Relaxed surfaces of CaPd4P3 (Pnma)

Miller indices refer to the conventional cell with roughly a = 11.8 Å, b = 4.0 Å, c = 11.2 Å. A slab's termination, or an adsorbate's site, needn't be the most stable one. Unless it was free, the lattice is the bulk crystal's, which may come from another functional.

A (100) slab with O added as an adsorbate (8 Ca, 1 O, 24 P and 32 Pd atoms), relaxed in r2SCAN with the first 48 atoms held:
65
Lattice="7.8775 0 0 0 11.3992 0 0 0 27.407" pbc="T T F"
Pd 0.985 3.602 6.879
Pd 4.923 3.602 6.879
Pd 0.985 6.188 7.345
Pd 4.923 6.188 7.345
P 2.954 4.867 7.403
P 6.893 4.867 7.403
P 0.985 1.355 7.508
P 4.923 1.355 7.508
P 0.985 8.379 8.098
P 4.923 8.379 8.098
Pd 2.954 2.55 8.349
Pd 6.893 2.55 8.349
Ca 2.954 10.555 8.425
Ca 6.893 10.555 8.425
Pd 2.954 7.268 8.847
Pd 6.893 7.268 8.847
Pd 0.985 1.328 9.827
Pd 4.923 1.328 9.827
Ca 0.985 4.875 10.483
Ca 4.923 4.875 10.483
Pd 0.985 8.327 10.454
Pd 4.923 8.327 10.454
P 2.954 2.613 10.758
P 6.893 2.613 10.758
P 0.985 10.564 10.898
P 4.923 10.564 10.898
P 2.954 6.998 11.292
P 6.893 6.998 11.292
Pd 2.954 0.337 11.55
Pd 6.893 0.337 11.55
Pd 0.985 2.416 12.392
Pd 4.923 2.416 12.392
Pd 2.954 8.983 12.515
Pd 6.893 8.983 12.515
Pd 0.985 11.063 13.357
Pd 4.923 11.063 13.357
P 0.985 4.401 13.615
P 4.923 4.401 13.615
P 2.954 0.835 14.009
P 6.893 0.835 14.009
P 0.985 8.786 14.149
P 4.923 8.786 14.149
Ca 2.954 6.524 14.424
Ca 6.893 6.524 14.424
Pd 2.954 3.072 14.453
Pd 6.893 3.072 14.453
Pd 2.954 10.072 15.08
Pd 6.893 10.072 15.08
Pd 0.99 4.165 16.096
Pd 4.919 4.165 16.096
Pd 0.987 8.783 16.526
Pd 4.921 8.783 16.526
Ca 1.005 0.734 16.582
Ca 4.903 0.734 16.582
P 2.954 3.102 16.742
P 6.893 2.898 16.803
O 2.954 1.702 17.43
P 2.954 9.874 17.39
P 6.893 9.941 17.405
P 0.974 6.373 17.465
P 4.934 6.373 17.465
Pd 6.893 5.023 17.715
Pd 2.954 5.044 17.797
Pd 2.954 7.644 17.935
Pd 6.893 7.65 17.903

A (100) slab with OH added as an adsorbate (8 Ca, 1 H, 1 O, 24 P and 32 Pd atoms), relaxed in r2SCAN with the first 48 atoms held:
66
Lattice="7.8775 0 0 0 11.3992 0 0 0 27.407" pbc="T T F"
Pd 0.985 3.602 6.879
Pd 4.923 3.602 6.879
Pd 0.985 6.188 7.345
Pd 4.923 6.188 7.345
P 2.954 4.867 7.403
P 6.893 4.867 7.403
P 0.985 1.355 7.508
P 4.923 1.355 7.508
P 0.985 8.379 8.098
P 4.923 8.379 8.098
Pd 2.954 2.55 8.349
Pd 6.893 2.55 8.349
Ca 2.954 10.555 8.425
Ca 6.893 10.555 8.425
Pd 2.954 7.268 8.847
Pd 6.893 7.268 8.847
Pd 0.985 1.328 9.827
Pd 4.923 1.328 9.827
Ca 0.985 4.875 10.483
Ca 4.923 4.875 10.483
Pd 0.985 8.327 10.454
Pd 4.923 8.327 10.454
P 2.954 2.613 10.758
P 6.893 2.613 10.758
P 0.985 10.564 10.898
P 4.923 10.564 10.898
P 2.954 6.998 11.292
P 6.893 6.998 11.292
Pd 2.954 0.337 11.55
Pd 6.893 0.337 11.55
Pd 0.985 2.416 12.392
Pd 4.923 2.416 12.392
Pd 2.954 8.983 12.515
Pd 6.893 8.983 12.515
Pd 0.985 11.063 13.357
Pd 4.923 11.063 13.357
P 0.985 4.401 13.615
P 4.923 4.401 13.615
P 2.954 0.835 14.009
P 6.893 0.835 14.009
P 0.985 8.786 14.149
P 4.923 8.786 14.149
Ca 2.954 6.524 14.424
Ca 6.893 6.524 14.424
Pd 2.954 3.072 14.453
Pd 6.893 3.072 14.453
Pd 2.954 10.072 15.08
Pd 6.893 10.072 15.08
Pd 0.973 4.194 16.047
Pd 4.935 4.194 16.047
Ca 1.009 0.911 16.428
Ca 4.899 0.911 16.428
Pd 0.991 8.791 16.574
Pd 4.917 8.791 16.574
P 6.893 3.07 16.816
P 2.954 3.179 16.804
P 2.954 9.859 17.34
P 6.893 10.118 17.399
Pd 2.954 5.369 17.501
Pd 6.893 5.285 17.567
P 0.964 6.594 17.608
P 4.944 6.594 17.608
O 2.954 0.136 17.926
Pd 6.893 7.876 18.134
Pd 2.954 7.846 18.281
H 2.954 0.182 18.893

A (100) slab with OH added as an adsorbate (8 Ca, 1 H, 1 O, 24 P and 32 Pd atoms), relaxed in r2SCAN with the first 48 atoms held:
66
Lattice="7.8775 0 0 0 11.3992 0 0 0 27.407" pbc="T T F"
Pd 0.985 3.602 6.879
Pd 4.923 3.602 6.879
Pd 0.985 6.188 7.345
Pd 4.923 6.188 7.345
P 2.954 4.867 7.403
P 6.893 4.867 7.403
P 0.985 1.355 7.508
P 4.923 1.355 7.508
P 0.985 8.379 8.098
P 4.923 8.379 8.098
Pd 2.954 2.55 8.349
Pd 6.893 2.55 8.349
Ca 2.954 10.555 8.425
Ca 6.893 10.555 8.425
Pd 2.954 7.268 8.847
Pd 6.893 7.268 8.847
Pd 0.985 1.328 9.827
Pd 4.923 1.328 9.827
Ca 0.985 4.875 10.483
Ca 4.923 4.875 10.483
Pd 0.985 8.327 10.454
Pd 4.923 8.327 10.454
P 2.954 2.613 10.758
P 6.893 2.613 10.758
P 0.985 10.564 10.898
P 4.923 10.564 10.898
P 2.954 6.998 11.292
P 6.893 6.998 11.292
Pd 2.954 0.337 11.55
Pd 6.893 0.337 11.55
Pd 0.985 2.416 12.392
Pd 4.923 2.416 12.392
Pd 2.954 8.983 12.515
Pd 6.893 8.983 12.515
Pd 0.985 11.063 13.357
Pd 4.923 11.063 13.357
P 0.985 4.401 13.615
P 4.923 4.401 13.615
P 2.954 0.835 14.009
P 6.893 0.835 14.009
P 0.985 8.786 14.149
P 4.923 8.786 14.149
Ca 2.954 6.524 14.424
Ca 6.893 6.524 14.424
Pd 2.954 3.072 14.453
Pd 6.893 3.072 14.453
Pd 2.954 10.072 15.08
Pd 6.893 10.072 15.08
Pd 0.978 4.286 16.1
Pd 4.93 4.289 16.101
Ca 0.958 0.806 16.41
Ca 4.951 0.805 16.41
Pd 0.986 8.829 16.536
Pd 4.922 8.834 16.538
P 2.955 3.253 16.706
P 6.892 2.961 16.807
P 2.953 9.927 17.396
P 6.894 10 17.401
O 2.954 1.668 17.541
P 0.971 6.428 17.492
P 4.937 6.427 17.491
Pd 6.894 5.071 17.769
Pd 2.953 5.097 17.892
Pd 2.955 7.691 17.933
Pd 6.891 7.707 17.92
H 2.952 1.803 18.5

A (100) slab with OH added as an adsorbate (8 Ca, 1 H, 1 O, 24 P and 32 Pd atoms), relaxed in r2SCAN with the first 48 atoms held:
66
Lattice="7.8775 0 0 0 11.3992 0 0 0 27.407" pbc="T T F"
Pd 0.985 3.602 6.879
Pd 4.923 3.602 6.879
Pd 0.985 6.188 7.345
Pd 4.923 6.188 7.345
P 2.954 4.867 7.403
P 6.893 4.867 7.403
P 0.985 1.355 7.508
P 4.923 1.355 7.508
P 0.985 8.379 8.098
P 4.923 8.379 8.098
Pd 2.954 2.55 8.349
Pd 6.893 2.55 8.349
Ca 2.954 10.555 8.425
Ca 6.893 10.555 8.425
Pd 2.954 7.268 8.847
Pd 6.893 7.268 8.847
Pd 0.985 1.328 9.827
Pd 4.923 1.328 9.827
Ca 0.985 4.875 10.483
Ca 4.923 4.875 10.483
Pd 0.985 8.327 10.454
Pd 4.923 8.327 10.454
P 2.954 2.613 10.758
P 6.893 2.613 10.758
P 0.985 10.564 10.898
P 4.923 10.564 10.898
P 2.954 6.998 11.292
P 6.893 6.998 11.292
Pd 2.954 0.337 11.55
Pd 6.893 0.337 11.55
Pd 0.985 2.416 12.392
Pd 4.923 2.416 12.392
Pd 2.954 8.983 12.515
Pd 6.893 8.983 12.515
Pd 0.985 11.063 13.357
Pd 4.923 11.063 13.357
P 0.985 4.401 13.615
P 4.923 4.401 13.615
P 2.954 0.835 14.009
P 6.893 0.835 14.009
P 0.985 8.786 14.149
P 4.923 8.786 14.149
Ca 2.954 6.524 14.424
Ca 6.893 6.524 14.424
Pd 2.954 3.072 14.453
Pd 6.893 3.072 14.453
Pd 2.954 10.072 15.08
Pd 6.893 10.072 15.08
Pd 1.001 4.064 16.039
Pd 4.935 4.26 16.091
Ca 0.968 0.925 16.41
Pd 5.059 8.511 16.407
Ca 4.939 0.876 16.451
Pd 1 8.658 16.479
P 3.009 3.094 16.82
P 6.863 3.096 16.816
P 6.771 10.006 17.367
P 2.936 10.115 17.436
Pd 2.883 5.328 17.535
Pd 7.021 5.308 17.543
P 4.965 6.451 17.582
P 1.02 6.678 17.777
Pd 3.044 7.904 18.086
Pd 6.913 7.862 18.22
O 1.803 11.161 18.265
H 1.121 10.625 18.703

A (100) slab with OH added as an adsorbate (8 Ca, 1 H, 1 O, 24 P and 32 Pd atoms), relaxed in r2SCAN with the first 48 atoms held:
66
Lattice="7.8775 0 0 0 11.3992 0 0 0 27.407" pbc="T T F"
Pd 0.985 3.602 6.879
Pd 4.923 3.602 6.879
Pd 0.985 6.188 7.345
Pd 4.923 6.188 7.345
P 2.954 4.867 7.403
P 6.893 4.867 7.403
P 0.985 1.355 7.508
P 4.923 1.355 7.508
P 0.985 8.379 8.098
P 4.923 8.379 8.098
Pd 2.954 2.55 8.349
Pd 6.893 2.55 8.349
Ca 2.954 10.555 8.425
Ca 6.893 10.555 8.425
Pd 2.954 7.268 8.847
Pd 6.893 7.268 8.847
Pd 0.985 1.328 9.827
Pd 4.923 1.328 9.827
Ca 0.985 4.875 10.483
Ca 4.923 4.875 10.483
Pd 0.985 8.327 10.454
Pd 4.923 8.327 10.454
P 2.954 2.613 10.758
P 6.893 2.613 10.758
P 0.985 10.564 10.898
P 4.923 10.564 10.898
P 2.954 6.998 11.292
P 6.893 6.998 11.292
Pd 2.954 0.337 11.55
Pd 6.893 0.337 11.55
Pd 0.985 2.416 12.392
Pd 4.923 2.416 12.392
Pd 2.954 8.983 12.515
Pd 6.893 8.983 12.515
Pd 0.985 11.063 13.357
Pd 4.923 11.063 13.357
P 0.985 4.401 13.615
P 4.923 4.401 13.615
P 2.954 0.835 14.009
P 6.893 0.835 14.009
P 0.985 8.786 14.149
P 4.923 8.786 14.149
Ca 2.954 6.524 14.424
Ca 6.893 6.524 14.424
Pd 2.954 3.072 14.453
Pd 6.893 3.072 14.453
Pd 2.954 10.072 15.08
Pd 6.893 10.072 15.08
Pd 0.996 4.133 16.068
Pd 4.912 4.133 16.068
Ca 0.903 0.892 16.352
Ca 5.005 0.892 16.352
Pd 0.988 8.827 16.576
Pd 4.92 8.827 16.576
P 2.954 2.995 16.84
P 6.893 3.08 16.806
P 2.954 9.934 17.362
P 6.893 10.093 17.399
Pd 6.893 5.279 17.526
Pd 2.954 5.242 17.567
P 0.982 6.56 17.552
P 4.927 6.56 17.552
H 2.954 0.83 17.932
Pd 2.954 7.806 18.13
Pd 6.893 7.853 18.1
O 2.954 11.308 18.316

A (100) slab (8 Ca, 24 P and 32 Pd atoms), relaxed in r2SCAN with the first 48 atoms held:
64
Lattice="7.8775 0 0 0 11.3992 0 0 0 27.407" pbc="T T F"
Pd 0.985 3.602 6.879
Pd 4.923 3.602 6.879
Pd 0.985 6.188 7.345
Pd 4.923 6.188 7.345
P 2.954 4.867 7.403
P 6.893 4.867 7.403
P 0.985 1.355 7.508
P 4.923 1.355 7.508
P 0.985 8.379 8.098
P 4.923 8.379 8.098
Pd 2.954 2.55 8.349
Pd 6.893 2.55 8.349
Ca 2.954 10.555 8.425
Ca 6.893 10.555 8.425
Pd 2.954 7.268 8.847
Pd 6.893 7.268 8.847
Pd 0.985 1.328 9.827
Pd 4.923 1.328 9.827
Ca 0.985 4.875 10.483
Ca 4.923 4.875 10.483
Pd 0.985 8.327 10.454
Pd 4.923 8.327 10.454
P 2.954 2.613 10.758
P 6.893 2.613 10.758
P 0.985 10.564 10.898
P 4.923 10.564 10.898
P 2.954 6.998 11.292
P 6.893 6.998 11.292
Pd 2.954 0.337 11.55
Pd 6.893 0.337 11.55
Pd 0.985 2.416 12.392
Pd 4.923 2.416 12.392
Pd 2.954 8.983 12.515
Pd 6.893 8.983 12.515
Pd 0.985 11.063 13.357
Pd 4.923 11.063 13.357
P 0.985 4.401 13.615
P 4.923 4.401 13.615
P 2.954 0.835 14.009
P 6.893 0.835 14.009
P 0.985 8.786 14.149
P 4.923 8.786 14.149
Ca 2.954 6.524 14.424
Ca 6.893 6.524 14.424
Pd 2.954 3.072 14.453
Pd 6.893 3.072 14.453
Pd 2.954 10.072 15.08
Pd 6.893 10.072 15.08
Pd 0.984 4.136 16.062
Pd 4.924 4.137 16.062
Ca 0.984 0.847 16.477
Ca 4.924 0.847 16.477
Pd 0.985 8.851 16.558
Pd 4.923 8.852 16.558
P 2.954 3.022 16.809
P 6.892 3.022 16.809
P 2.954 10.047 17.4
P 6.893 10.047 17.399
P 0.984 6.533 17.501
P 4.924 6.532 17.5
Pd 2.953 5.214 17.564
Pd 6.893 5.212 17.568
Pd 2.955 7.799 18.029
Pd 6.892 7.799 18.026

A (100) slab (8 Ca, 24 P and 32 Pd atoms), relaxed in HSE06+D4 with the first 48 atoms held:
64
Lattice="7.8775 0 0 0 11.3992 0 0 0 27.407" pbc="T T F"
Pd 0.985 3.602 6.879
Pd 4.923 3.602 6.879
Pd 0.985 6.188 7.345
Pd 4.923 6.188 7.345
P 2.954 4.867 7.403
P 6.893 4.867 7.403
P 0.985 1.355 7.508
P 4.923 1.355 7.508
P 0.985 8.379 8.098
P 4.923 8.379 8.098
Pd 2.954 2.55 8.349
Pd 6.893 2.55 8.349
Ca 2.954 10.555 8.425
Ca 6.893 10.555 8.425
Pd 2.954 7.268 8.847
Pd 6.893 7.268 8.847
Pd 0.985 1.328 9.827
Pd 4.923 1.328 9.827
Ca 0.985 4.875 10.483
Ca 4.923 4.875 10.483
Pd 0.985 8.327 10.454
Pd 4.923 8.327 10.454
P 2.954 2.613 10.758
P 6.893 2.613 10.758
P 0.985 10.564 10.898
P 4.923 10.564 10.898
P 2.954 6.998 11.292
P 6.893 6.998 11.292
Pd 2.954 0.337 11.55
Pd 6.893 0.337 11.55
Pd 0.985 2.416 12.392
Pd 4.923 2.416 12.392
Pd 2.954 8.983 12.515
Pd 6.893 8.983 12.515
Pd 0.985 11.063 13.357
Pd 4.923 11.063 13.357
P 0.985 4.401 13.615
P 4.923 4.401 13.615
P 2.954 0.835 14.009
P 6.893 0.835 14.009
P 0.985 8.786 14.149
P 4.923 8.786 14.149
Ca 2.954 6.524 14.424
Ca 6.893 6.524 14.424
Pd 2.954 3.072 14.453
Pd 6.893 3.072 14.453
Pd 2.954 10.072 15.08
Pd 6.893 10.072 15.08
Pd 0.985 4.183 16.031
Pd 4.923 4.183 16.031
Ca 0.985 0.804 16.427
Ca 4.923 0.804 16.427
Pd 0.985 8.824 16.485
Pd 4.923 8.824 16.485
P 2.954 2.94 16.737
P 6.893 2.94 16.737
P 0.985 6.362 17.336
P 4.923 6.362 17.336
P 2.954 9.923 17.363
P 6.893 9.923 17.363
Pd 2.954 5.012 17.662
Pd 6.893 5.012 17.662
Pd 2.954 7.632 17.795
Pd 6.893 7.632 17.795

A (100) slab with O added as an adsorbate (8 Ca, 1 O, 24 P and 32 Pd atoms), relaxed in HSE06+D4 with the first 48 atoms held:
65
Lattice="7.8775 0 0 0 11.3992 0 0 0 27.407" pbc="T T F"
Pd 0.985 3.602 6.879
Pd 4.923 3.602 6.879
Pd 0.985 6.188 7.345
Pd 4.923 6.188 7.345
P 2.954 4.867 7.403
P 6.893 4.867 7.403
P 0.985 1.355 7.508
P 4.923 1.355 7.508
P 0.985 8.379 8.098
P 4.923 8.379 8.098
Pd 2.954 2.55 8.349
Pd 6.893 2.55 8.349
Ca 2.954 10.555 8.425
Ca 6.893 10.555 8.425
Pd 2.954 7.268 8.847
Pd 6.893 7.268 8.847
Pd 0.985 1.328 9.827
Pd 4.923 1.328 9.827
Ca 0.985 4.875 10.483
Ca 4.923 4.875 10.483
Pd 0.985 8.327 10.454
Pd 4.923 8.327 10.454
P 2.954 2.613 10.758
P 6.893 2.613 10.758
P 0.985 10.564 10.898
P 4.923 10.564 10.898
P 2.954 6.998 11.292
P 6.893 6.998 11.292
Pd 2.954 0.337 11.55
Pd 6.893 0.337 11.55
Pd 0.985 2.416 12.392
Pd 4.923 2.416 12.392
Pd 2.954 8.983 12.515
Pd 6.893 8.983 12.515
Pd 0.985 11.063 13.357
Pd 4.923 11.063 13.357
P 0.985 4.401 13.615
P 4.923 4.401 13.615
P 2.954 0.835 14.009
P 6.893 0.835 14.009
P 0.985 8.786 14.149
P 4.923 8.786 14.149
Ca 2.954 6.524 14.424
Ca 6.893 6.524 14.424
Pd 2.954 3.072 14.453
Pd 6.893 3.072 14.453
Pd 2.954 10.072 15.08
Pd 6.893 10.072 15.08
Pd 1.001 4.164 16.059
Pd 4.907 4.164 16.059
Ca 1.002 0.729 16.516
Ca 4.906 0.729 16.516
Pd 0.989 8.788 16.469
Pd 4.919 8.788 16.469
P 6.893 2.869 16.744
P 2.954 3.07 16.706
O 2.954 1.67 17.375
P 0.974 6.307 17.355
P 4.934 6.307 17.355
P 2.954 9.813 17.352
P 6.893 9.885 17.361
Pd 6.893 4.949 17.689
Pd 6.893 7.58 17.736
Pd 2.954 4.965 17.8
Pd 2.954 7.562 17.757

A (100) slab with OH added as an adsorbate (8 Ca, 1 H, 1 O, 24 P and 32 Pd atoms), relaxed in HSE06+D4 with the first 48 atoms held:
66
Lattice="7.8775 0 0 0 11.3992 0 0 0 27.407" pbc="T T F"
Pd 0.985 3.602 6.879
Pd 4.923 3.602 6.879
Pd 0.985 6.188 7.345
Pd 4.923 6.188 7.345
P 2.954 4.867 7.403
P 6.893 4.867 7.403
P 0.985 1.355 7.508
P 4.923 1.355 7.508
P 0.985 8.379 8.098
P 4.923 8.379 8.098
Pd 2.954 2.55 8.349
Pd 6.893 2.55 8.349
Ca 2.954 10.555 8.425
Ca 6.893 10.555 8.425
Pd 2.954 7.268 8.847
Pd 6.893 7.268 8.847
Pd 0.985 1.328 9.827
Pd 4.923 1.328 9.827
Ca 0.985 4.875 10.483
Ca 4.923 4.875 10.483
Pd 0.985 8.327 10.454
Pd 4.923 8.327 10.454
P 2.954 2.613 10.758
P 6.893 2.613 10.758
P 0.985 10.564 10.898
P 4.923 10.564 10.898
P 2.954 6.998 11.292
P 6.893 6.998 11.292
Pd 2.954 0.337 11.55
Pd 6.893 0.337 11.55
Pd 0.985 2.416 12.392
Pd 4.923 2.416 12.392
Pd 2.954 8.983 12.515
Pd 6.893 8.983 12.515
Pd 0.985 11.063 13.357
Pd 4.923 11.063 13.357
P 0.985 4.401 13.615
P 4.923 4.401 13.615
P 2.954 0.835 14.009
P 6.893 0.835 14.009
P 0.985 8.786 14.149
P 4.923 8.786 14.149
Ca 2.954 6.524 14.424
Ca 6.893 6.524 14.424
Pd 2.954 3.072 14.453
Pd 6.893 3.072 14.453
Pd 2.954 10.072 15.08
Pd 6.893 10.072 15.08
Pd 0.993 4.291 16.061
Pd 4.915 4.292 16.061
Ca 0.952 0.806 16.344
Ca 4.956 0.806 16.343
Pd 0.988 8.821 16.484
Pd 4.92 8.824 16.484
P 2.954 3.234 16.669
P 6.893 2.936 16.754
P 0.971 6.383 17.391
P 4.937 6.382 17.391
P 2.953 9.87 17.356
P 6.894 9.944 17.358
O 2.954 1.664 17.471
Pd 6.893 5.008 17.74
Pd 2.955 7.626 17.798
Pd 6.892 7.645 17.784
Pd 2.953 5.035 17.888
H 2.954 1.776 18.429
